Relaxed surfaces of CdPb2As2 (R-3m)

Miller indices refer to the conventional cell with roughly a = 4.1 Å, c = 26.9 Å. A slab's termination, or an adsorbate's site, needn't be the most stable one. Unless it was free, the lattice is the bulk crystal's, which may come from another functional.

A (0001) slab (4 As, 2 Cd and 4 Pb atoms), relaxed in r2SCAN+rVV10:
10
Lattice="4.1287 0 0 -2.0644 3.5756 0 0 0 29.6994" pbc="T T F"
Pb 0 0 7.166
As 2.064 1.192 8.735
Cd 0 2.384 10.352
As 0 0 12.002
Pb 2.064 1.192 13.538
Pb 0 2.384 16.162
As 0 0 17.697
Cd 2.064 1.192 19.348
As 0 2.384 20.965
Pb 0 0 22.533

A (0 1 -1 11) slab (12 As, 6 Cd and 12 Pb atoms), relaxed in r2SCAN+rVV10:
30
Lattice="4.1287 0 0 2.0644 15.871 0 0 0 27.0417" pbc="T T F"
Pb 4.129 3.238 7.306
As 2.064 5.047 8.045
Cd 4.129 6.76 8.726
As 2.064 8.723 9.146
Pb 2.064 0.178 9.195
Pb 4.129 10.568 9.709
As 4.129 1.988 9.864
Cd 2.064 4.018 10.528
Pb 2.064 13.205 11.226
As 4.129 5.916 11.473
Pb 2.064 7.801 11.824
As 4.129 15.035 11.862
Cd 4.129 1.064 12.51
Pb 4.129 10.378 13.037
As 2.064 3.01 13.182
As 2.064 12.113 13.859
Pb 4.129 4.745 14.005
Cd 4.129 14.059 14.532
As 4.129 0.088 15.18
Pb 2.064 7.322 15.217
As 4.129 9.207 15.568
Pb 2.064 1.918 15.816
Cd 2.064 11.105 16.513
As 4.129 13.135 17.178
Pb 4.129 4.555 17.333
Pb 2.064 14.945 17.846
As 2.064 6.399 17.896
Cd 4.129 8.363 18.315
As 2.064 10.076 18.997
Pb 4.129 11.885 19.736
